Relaxed surfaces of Hg2CdSeS2 (Cmc21)

Miller indices refer to the conventional cell with roughly a = 12.9 Å, b = 7.4 Å, c = 7.0 Å. A slab's termination, or an adsorbate's site, needn't be the most stable one. Unless it was free, the lattice is the bulk crystal's, which may come from another functional.

A (110) slab (4 Cd, 8 Hg, 8 S and 4 Se atoms), relaxed in r2SCAN+rVV10 with the first 8 atoms held:
24
Lattice="6.8388 0 0 0 7.2332 0 0 0 24.9388" pbc="T T F"
Se 2.512 1.202 11.425
Hg 3.429 5.966 11.413
S 5.958 6.01 11.421
Cd 6.728 1.167 11.485
S 5.958 2.418 13.523
Hg 0.009 4.788 13.454
S 2.539 4.816 13.488
Hg 3.429 2.446 13.557
S 2.624 1.575 7.155
S 6.041 5.626 7.197
Hg 0.78 0.13 7.397
Hg 4.214 7.078 7.379
Se 5.996 2.191 9.164
S 2.6 5.04 9.184
Cd 3.412 2.688 9.435
Hg 0.169 4.53 9.622
Se 5.891 6.008 15.611
Cd 3.219 6.07 15.613
S 2.536 1.285 15.652
Hg 6.801 1.292 15.685
Hg 3.706 2.876 17.303
Cd 0.185 4.37 17.296
S 5.995 2.219 17.893
Se 2.556 5.057 17.958

A (110) slab (4 Cd, 8 Hg, 8 S and 4 Se atoms), relaxed in r2SCAN+rVV10:
24
Lattice="6.8388 0 0 0 7.2332 0 0 0 24.8288" pbc="T T F"
Se 2.503 1.351 6.838
S 5.947 5.912 6.931
Hg 3.632 6.404 7.632
Cd 0.144 0.782 7.708
Hg 6.776 4.724 8.973
Hg 3.35 2.439 9.062
S 5.918 2.351 9.325
S 2.497 4.855 9.266
S 2.492 1.253 11.239
Se 5.893 5.968 11.245
Cd 3.25 6.067 11.387
Hg 6.781 1.221 11.532
Hg 3.362 2.397 13.297
Cd 6.67 4.784 13.442
S 5.911 2.365 13.59
Se 2.473 4.883 13.584
S 2.498 1.266 15.503
S 5.917 5.996 15.563
Hg 6.769 1.178 15.767
Hg 3.356 6.127 15.856
Cd 3.564 2.836 17.121
Hg 0.213 4.447 17.197
S 2.528 4.939 17.898
Se 5.922 2.267 17.991

A (001) slab (4 Cd, 8 Hg, 8 S and 4 Se atoms), relaxed in r2SCAN+rVV10 with the first 9 atoms held:
24
Lattice="7.2332 0 0 -3.6168 6.264 0 0 0 28.0576" pbc="T T F"
S 4.816 0.018 13.139
Se 1.201 2.08 13.113
S -2.393 4.179 13.139
Cd 2.45 4.243 13.908
Hg 5.965 2.092 14.029
Hg -1.171 6.212 14.029
Se 2.415 4.184 16.532
S 6.009 2.085 16.558
S -1.199 6.246 16.558
Se 2.078 4.282 9.057
S -1.038 1.848 9.187
Hg 4.281 3.212 9.19
S 2.585 0.283 9.405
Cd 1.177 2.236 10.444
Hg 5.089 0.134 10.655
Hg -1.799 5.176 11.09
Cd 1.159 2.022 17.48
Hg 4.797 0.071 17.641
Hg -2.335 4.142 17.658
S 4.895 0.17 20.112
Se 0.879 2.114 20.077
S 4.889 4.045 20.127
Hg 2.406 0.033 20.221
Cd 2.406 4.203 20.165

A (100) slab (6 Cd, 12 Hg, 12 S and 6 Se atoms), relaxed in r2SCAN+rVV10 with the first 16 atoms held:
36
Lattice="6.8388 0 0 0 7.233 0 0 0 31.1967" pbc="T T F"
Hg 3.429 1.178 11.478
Hg 0.009 6.055 11.478
Hg 0.009 2.438 13.454
S 2.539 2.423 13.496
Hg 3.429 4.795 13.454
S 5.958 4.81 13.496
Se 5.932 1.214 15.598
Cd 3.308 1.283 15.598
Cd 6.728 5.95 15.598
Se 2.512 6.019 15.598
Hg 0.009 2.438 17.743
S 2.539 2.423 17.701
Hg 3.429 4.795 17.743
S 5.958 4.81 17.701
Hg 3.429 1.178 19.718
Hg 0.009 6.055 19.718
S 6.102 1.59 7.123
S 2.683 5.643 7.123
Hg 4.213 0.201 7.369
Hg 0.794 7.032 7.369
Se 2.629 2.168 9.144
Se 6.048 5.065 9.144
Cd 0.03 2.606 9.45
Cd 3.45 4.627 9.45
S 5.993 1.249 11.39
S 2.574 5.984 11.39
S 5.993 1.249 19.807
S 2.574 5.984 19.807
Cd 0.03 2.606 21.746
Cd 3.45 4.627 21.746
Se 2.629 2.168 22.053
Se 6.048 5.065 22.053
Hg 4.213 0.201 23.827
Hg 0.794 7.032 23.827
S 6.102 1.59 24.073
S 2.683 5.643 24.073
